Relaxed crystal structures

Ca3YSi4 (Pmm2), relaxed in r2SCAN:
{"group": "Pmm2", "cell": {"a": 4.452, "b": 3.862, "c": 10.726}, "sites": [["Y", "1a", 0, 0, 0.139], ["Ca", "1b", 0, 0.5, 0.8584], ["Ca", "1c", 0.5, 0, 0.6359], ["Ca", "1d", 0.5, 0.5, 0.3564], ["Si", "1a", 0, 0, 0.4255], ["Si", "1b", 0, 0.5, 0.5643], ["Si", "1c", 0.5, 0, 0.9334], ["Si", "1d", 0.5, 0.5, 0.0742]]}

ScMg3Si4 (Pmm2), relaxed in r2SCAN:
{"group": "Pmm2", "cell": {"a": 4.059, "b": 3.662, "c": 9.836}, "sites": [["Sc", "1a", 0, 0, 0.139], ["Mg", "1b", 0, 0.5, 0.8609], ["Mg", "1c", 0.5, 0, 0.6464], ["Mg", "1d", 0.5, 0.5, 0.352], ["Si", "1a", 0, 0, 0.4226], ["Si", "1b", 0, 0.5, 0.5802], ["Si", "1c", 0.5, 0, 0.9237], ["Si", "1d", 0.5, 0.5, 0.0809]]}

Co3NiSi4 (R3), relaxed in r2SCAN:
{"group": "R3", "cell": {"a": 6.212, "c": 7.64}, "sites": [["Ni", "3a", 0, 0, 0.145], ["Co", "9b", 0.3614, 0.428, 0.2809], ["Si", "3a", 0, 0, 0.8393], ["Si", "9b", 0.2945, 0.8983, 0.0505]]}

Li3MgSi4 (P41), relaxed in r2SCAN:
{"group": "P4_1", "cell": {"a": 9.679, "c": 5.454}, "sites": [["Mg", "4a", 0.8287, 0.3889, 0.057], ["Li", "4a", 0.3185, 0.8758, 0.5583], ["Li", "4a", 0.6698, 0.6248, 0.9032], ["Li", "4a", 0.1786, 0.113, 0.3972], ["Si", "4a", 0.8632, 0.4542, 0.5738], ["Si", "4a", 0.3554, 0.9415, 0.0854], ["Si", "4a", 0.6403, 0.5527, 0.3846], ["Si", "4a", 0.1392, 0.0456, 0.8769]]}

MgAl3Si4 (Im-3m), relaxed in r2SCAN:
{"group": "Im-3m", "cell": {"a": 6.328}, "sites": [["Mg", "2a", 0, 0, 0], ["Al", "6b", 0, 0.5, 0.5], ["Si", "8c", 0.25, 0.25, 0.25]]}

LaAl3Si4 (P-4m2), relaxed in r2SCAN:
{"group": "P-4m2", "cell": {"a": 4.026, "c": 9.392}, "sites": [["La", "1a", 0, 0, 0], ["Al", "1d", 0, 0, 0.5], ["Al", "2g", 0, 0.5, 0.3067], ["Si", "2g", 0, 0.5, 0.6981], ["Si", "2f", 0.5, 0.5, 0.1353]]}

YMg3Si4 (Amm2), relaxed in r2SCAN:
{"group": "Amm2", "cell": {"a": 4.319, "b": 4.169, "c": 17.592}, "sites": [["Y", "2b", 0.5, 0, 0.09], ["Mg", "2a", 0, 0, 0.9066], ["Mg", "2a", 0, 0, 0.2572], ["Mg", "2b", 0.5, 0, 0.7524], ["Si", "2a", 0, 0, 0.5269], ["Si", "2b", 0.5, 0, 0.4732], ["Si", "2a", 0, 0, 0.6582], ["Si", "2b", 0.5, 0, 0.343]]}

NaSr3Si4 (Pmm2), relaxed in r2SCAN:
{"group": "Pmm2", "cell": {"a": 4.794, "b": 3.985, "c": 11.265}, "sites": [["Na", "1a", 0, 0, 0.139], ["Sr", "1b", 0, 0.5, 0.869], ["Sr", "1c", 0.5, 0, 0.6389], ["Sr", "1d", 0.5, 0.5, 0.3488], ["Si", "1a", 0, 0, 0.4362], ["Si", "1b", 0, 0.5, 0.5631], ["Si", "1c", 0.5, 0, 0.9391], ["Si", "1d", 0.5, 0.5, 0.064]]}

Ba3LaSi4 (Pmm2), relaxed in r2SCAN:
{"group": "Pmm2", "cell": {"a": 4.879, "b": 4.068, "c": 12.129}, "sites": [["La", "1a", 0, 0, 0.14], ["Ba", "1b", 0, 0.5, 0.8646], ["Ba", "1c", 0.5, 0, 0.6418], ["Ba", "1d", 0.5, 0.5, 0.3554], ["Si", "1a", 0, 0, 0.4399], ["Si", "1b", 0, 0.5, 0.5555], ["Si", "1c", 0.5, 0, 0.9574], ["Si", "1d", 0.5, 0.5, 0.0753]]}

Ba3SrSi4 (Pmm2), relaxed in r2SCAN:
{"group": "Pmm2", "cell": {"a": 4.996, "b": 4.125, "c": 11.918}, "sites": [["Sr", "1a", 0, 0, 0.14], ["Ba", "1b", 0, 0.5, 0.8669], ["Ba", "1c", 0.5, 0, 0.644], ["Ba", "1d", 0.5, 0.5, 0.3618], ["Si", "1a", 0, 0, 0.4432], ["Si", "1b", 0, 0.5, 0.5595], ["Si", "1c", 0.5, 0, 0.9526], ["Si", "1d", 0.5, 0.5, 0.0707]]}
